Relaxed structures: Cmc21 MoP2(010) on Fm-3m TiN(100)

6 cells of MoP2(010) on 11 of TiN(100), with [100] along [01-2]; the film is strained by +4.8% and −0.5% in the plane and −0.8% along its normal. The learned potential PET-MAD placed the film on the substrate, for up to three pairs of terminations. DFT then relaxed up to 6 Å on each side of the interface, with the rest of the substrate held and the rest of the film rigid, and the same atoms of each slab alone.

The interface (36 Mo, 66 N, 72 P and 66 Ti atoms), relaxed in r2SCAN+rVV10:
240
Lattice="2.9929 8.9787 0 -8.9787 5.9858 0 0 0 43.2" pbc="T T F"
N -2.991 2.993 7.366
N 0.001 2.993 7.366
N -8.977 5.985 7.366
N -5.984 5.985 7.366
N -2.991 5.985 7.366
N 0.001 5.985 7.366
N -5.984 8.978 7.366
N -2.991 8.978 7.366
N 0.001 8.978 7.366
N -5.984 11.971 7.366
N -2.991 11.971 7.366
Ti -1.496 1.494 7.549
Ti -4.489 4.487 7.549
Ti -1.496 4.487 7.549
Ti 1.497 4.487 7.549
Ti -7.482 7.48 7.549
Ti -4.489 7.48 7.549
Ti -1.496 7.48 7.549
Ti 1.497 7.48 7.549
Ti -4.489 10.473 7.549
Ti -1.496 10.473 7.549
Ti -4.489 13.466 7.549
N -1.497 1.495 9.529
Ti -2.995 2.991 9.55
Ti -0.002 2.991 9.55
N -4.49 4.488 9.529
N -1.497 4.488 9.529
N 1.496 4.488 9.529
Ti -5.988 5.984 9.55
Ti -2.995 5.984 9.55
Ti -0.002 5.984 9.55
N -7.482 7.481 9.529
N -4.49 7.481 9.529
N -1.497 7.481 9.529
N 1.496 7.481 9.529
Ti -5.988 8.977 9.55
Ti -2.995 8.977 9.55
Ti -0.002 8.977 9.55
Ti 2.991 8.977 9.55
N -4.49 10.473 9.529
N -1.497 10.473 9.529
Ti -5.988 11.97 9.55
Ti -2.995 11.97 9.55
N -4.49 13.466 9.529
Ti -1.499 1.496 11.63
Ti -4.492 4.489 11.63
Ti -1.499 4.489 11.63
Ti 1.494 4.489 11.63
Ti -7.485 7.482 11.63
Ti -4.492 7.482 11.63
Ti -1.499 7.482 11.63
Ti 1.494 7.482 11.63
Ti -4.492 10.475 11.63
Ti -1.499 10.475 11.63
Ti -4.492 13.468 11.63
N -2.993 2.992 11.659
N 0 2.992 11.659
N -5.986 5.984 11.659
N -2.993 5.984 11.659
N -0.001 5.984 11.659
N -5.986 8.977 11.659
N -2.993 8.977 11.659
N 0 8.977 11.659
N 2.992 8.977 11.659
N -5.986 11.97 11.659
N -2.993 11.97 11.659
N -1.498 1.491 13.735
N -4.492 4.484 13.742
N -1.495 4.485 13.73
N 1.494 4.489 13.732
N -7.49 7.481 13.734
N -4.488 7.478 13.74
N -1.499 7.478 13.738
N 1.494 7.482 13.742
Ti -0.002 8.982 13.739
N -4.486 10.475 13.733
N -1.502 10.466 13.74
N -4.491 13.468 13.731
Ti -3 2.974 13.78
Ti -0.002 2.997 13.774
Ti -5.98 5.997 13.776
Ti -3 5.964 13.776
Ti 0.004 5.999 13.784
Ti -5.986 8.977 13.779
Ti -2.994 8.967 13.787
Ti 2.982 8.971 13.788
Ti -5.99 11.959 13.776
Ti -2.988 11.977 13.79
N -0.004 0.007 15.901
Ti -1.534 1.472 15.853
N -3.002 2.981 15.9
N -0.003 2.991 15.891
Ti -4.488 4.487 15.879
Ti -1.521 4.48 15.851
N -5.987 5.977 15.9
N -2.994 5.974 15.907
N 0.001 5.979 15.9
Ti -4.499 7.444 15.873
Ti -7.454 7.489 15.855
Ti -1.479 7.483 15.871
Ti 1.469 7.501 15.873
N -5.985 8.977 15.875
N -3.001 8.966 15.901
N -0.007 8.968 15.906
Ti -1.465 10.446 15.868
Ti -7.466 10.494 15.851
Ti -4.513 10.466 15.857
N -5.984 11.984 15.895
N -2.992 11.959 15.903
Ti -4.488 13.472 15.853
N -1.479 1.477 17.934
Ti -0.001 3.005 17.891
N -1.459 4.447 17.881
Ti 0.032 5.998 17.924
N -1.534 7.435 17.909
N -7.511 7.525 17.933
Ti -3.014 8.951 17.885
Ti 2.96 8.991 17.894
N -4.482 10.473 17.932
Ti -2.997 11.965 17.904
N -4.481 13.497 17.896
Ti -3 2.913 17.982
N -4.49 4.461 18.023
N 1.487 4.507 17.976
Ti -2.963 5.896 18.003
Ti -6.021 5.994 18.004
N -4.484 7.468 18.014
N 1.492 7.487 18.006
Ti -6.01 9.024 17.951
N -1.546 10.433 17.958
Ti -5.952 12.001 17.979
Ti -0.025 8.977 18.35
P -2.875 1.967 20.398
P -2.032 5.07 20.419
P -4.996 12.28 20.433
P -6.815 6.317 20.47
P -0.809 7.976 20.485
P -5.889 9.371 20.466
Mo -1.021 3.016 21.594
Mo -6.036 4.39 21.634
Mo -0.043 5.963 21.611
Mo 1.018 8.979 21.635
P -8.602 6.914 21.657
Mo -5.009 7.435 21.658
P -7.634 9.88 21.701
Mo -4.016 10.414 21.662
P -1.619 11.338 21.728
P -3.656 5.365 21.838
P -2.617 8.382 21.75
P -6.635 12.859 21.773
P -2.11 1.691 23.357
P -1.142 4.648 23.362
P -6.12 6.121 23.369
P -0.125 7.643 23.365
P -5.128 9.114 23.387
P -4.136 12.105 23.383
Mo -7.509 8.197 23.546
Mo -3.532 3.695 23.603
Mo -2.518 6.704 23.591
Mo -1.509 9.689 23.576
Mo -6.522 11.184 23.584
Mo -5.508 14.191 23.55
P -0.518 1.191 24.744
P 0.462 4.177 24.751
P -4.525 5.676 24.779
P 1.471 7.173 24.76
P -3.515 8.67 24.772
P -2.53 11.653 24.77
P -2.549 3.424 25.9
P -1.551 6.417 25.9
P -6.539 7.913 25.9
P -0.553 9.409 25.9
P -5.542 10.906 25.9
P -4.544 13.899 25.9
Mo -1.531 1.477 27.053
Mo -0.534 4.47 27.053
Mo -5.522 5.966 27.053
Mo 0.464 7.463 27.053
Mo -4.524 8.959 27.053
Mo -3.527 11.952 27.053
P -4.133 3.91 27.333
P -3.135 6.903 27.333
P -8.124 8.399 27.333
P -2.138 9.896 27.333
P -7.126 11.392 27.333
P -6.128 14.385 27.333
P -1.638 3.161 28.865
P -6.626 4.657 28.865
P -0.64 6.154 28.865
P -5.628 7.65 28.865
P 0.358 9.146 28.865
P -4.631 10.643 28.865
Mo -3.026 5.214 29.143
Mo -8.014 6.711 29.143
Mo -2.028 8.207 29.143
Mo -7.017 9.704 29.143
Mo -1.031 11.2 29.143
Mo -6.019 12.697 29.143
P -0.052 2.676 30.294
P -5.041 4.173 30.294
P 0.945 5.669 30.294
P -4.043 7.166 30.294
P 1.943 8.662 30.294
P -3.045 10.159 30.294
P -2.02 4.922 31.439
P -7.008 6.419 31.439
P -1.022 7.915 31.439
P -6.011 9.412 31.439
P -0.025 10.908 31.439
P -5.013 12.405 31.439
Mo -1.03 2.958 32.598
Mo -6.018 4.454 32.598
Mo -0.032 5.951 32.598
Mo -5.02 7.447 32.598
Mo 0.966 8.944 32.598
Mo -4.022 10.44 32.598
P -3.626 5.382 32.834
P -8.614 6.878 32.834
P -2.628 8.375 32.834
P -7.616 9.871 32.834
P -1.631 11.368 32.834
P -6.619 12.864 32.834
P -2.129 1.632 34.489
Mo -3.53 3.708 34.545
P -1.131 4.625 34.489
P -6.119 6.121 34.489
Mo -2.533 6.701 34.545
P -0.134 7.618 34.489
Mo -7.521 8.198 34.545
P -5.122 9.114 34.489
Mo -1.535 9.694 34.545
Mo -6.523 11.191 34.545
P -4.124 12.107 34.489
Mo -5.526 14.184 34.545
P -0.422 1.15 35.814
P 0.575 4.143 35.814
P -4.413 5.64 35.814
P 1.573 7.136 35.814
P -3.415 8.633 35.814
P -2.417 11.625 35.814

The strained slab of Cmc21 MoP2(010) alone (36 Mo and 72 P atoms), relaxed in r2SCAN+rVV10:
108
Lattice="2.9929 8.9787 0 -8.9787 5.9858 0 0 0 28.8" pbc="T T F"
P -1.93 4.886 6.729
P -6.918 6.383 6.729
P -0.932 7.879 6.729
P -5.92 9.376 6.729
P 0.066 10.872 6.729
P -4.922 12.369 6.729
Mo -1.052 2.94 7.913
Mo -6.04 4.436 7.913
Mo -0.054 5.933 7.913
Mo -5.042 7.429 7.913
Mo 0.944 8.926 7.913
Mo -4.045 10.422 7.913
P -3.633 5.363 8.062
P -8.621 6.86 8.062
P -2.635 8.356 8.062
P -7.624 9.853 8.062
P -1.638 11.349 8.062
P -6.626 12.846 8.062
P -2.126 1.624 9.667
P -1.128 4.617 9.667
P -6.116 6.113 9.667
P -0.13 7.609 9.667
P -5.119 9.106 9.667
P -4.121 12.099 9.667
Mo -3.525 3.685 9.879
Mo -2.528 6.678 9.879
Mo -7.516 8.174 9.879
Mo -1.53 9.671 9.879
Mo -6.518 11.167 9.879
Mo -5.521 14.16 9.879
P -0.531 1.166 11.065
P 0.466 4.158 11.065
P -4.522 5.655 11.065
P 1.464 7.151 11.065
P -3.524 8.648 11.065
P -2.526 11.641 11.065
P -2.55 3.399 12.2
P -1.552 6.391 12.2
P -6.54 7.888 12.2
P -0.555 9.384 12.2
P -5.543 10.881 12.2
P -4.545 13.874 12.2
Mo -1.533 1.452 13.353
Mo -0.535 4.445 13.353
Mo -5.523 5.941 13.353
Mo 0.463 7.438 13.353
Mo -4.526 8.934 13.353
Mo -3.528 11.927 13.353
P -4.134 3.885 13.633
P -3.137 6.878 13.633
P -8.125 8.374 13.633
P -2.139 9.87 13.633
P -7.127 11.367 13.633
P -6.13 14.36 13.633
P -1.639 3.135 15.165
P -6.627 4.632 15.165
P -0.641 6.128 15.165
P -5.63 7.625 15.165
P 0.356 9.121 15.165
P -4.632 10.618 15.165
Mo -3.027 5.189 15.443
Mo -8.016 6.686 15.443
Mo -2.03 8.182 15.443
Mo -7.018 9.678 15.443
Mo -1.032 11.175 15.443
Mo -6.02 12.671 15.443
P -0.054 2.651 16.594
P -5.042 4.148 16.594
P 0.944 5.644 16.594
P -4.044 7.141 16.594
P 1.942 8.637 16.594
P -3.047 10.133 16.594
P -2.021 4.897 17.739
P -7.01 6.394 17.739
P -1.024 7.89 17.739
P -6.012 9.386 17.739
P -0.026 10.883 17.739
P -5.014 12.379 17.739
Mo -1.031 2.933 18.898
Mo -6.019 4.429 18.898
Mo -0.033 5.926 18.898
Mo -5.021 7.422 18.898
Mo 0.964 8.919 18.898
Mo -4.024 10.415 18.898
P -3.627 5.357 19.134
P -8.615 6.853 19.134
P -2.63 8.35 19.134
P -7.618 9.846 19.134
P -1.632 11.343 19.134
P -6.62 12.839 19.134
P -2.13 1.607 20.789
Mo -3.532 3.683 20.845
P -1.133 4.6 20.789
P -6.121 6.096 20.789
Mo -2.534 6.676 20.845
P -0.135 7.593 20.789
Mo -7.522 8.173 20.845
P -5.123 9.089 20.789
Mo -1.536 9.669 20.845
Mo -6.525 11.166 20.845
P -4.125 12.082 20.789
Mo -5.527 14.159 20.845
P -0.423 1.125 22.114
P 0.574 4.118 22.114
P -4.414 5.614 22.114
P 1.572 7.111 22.114
P -3.416 8.607 22.114
P -2.419 11.6 22.114
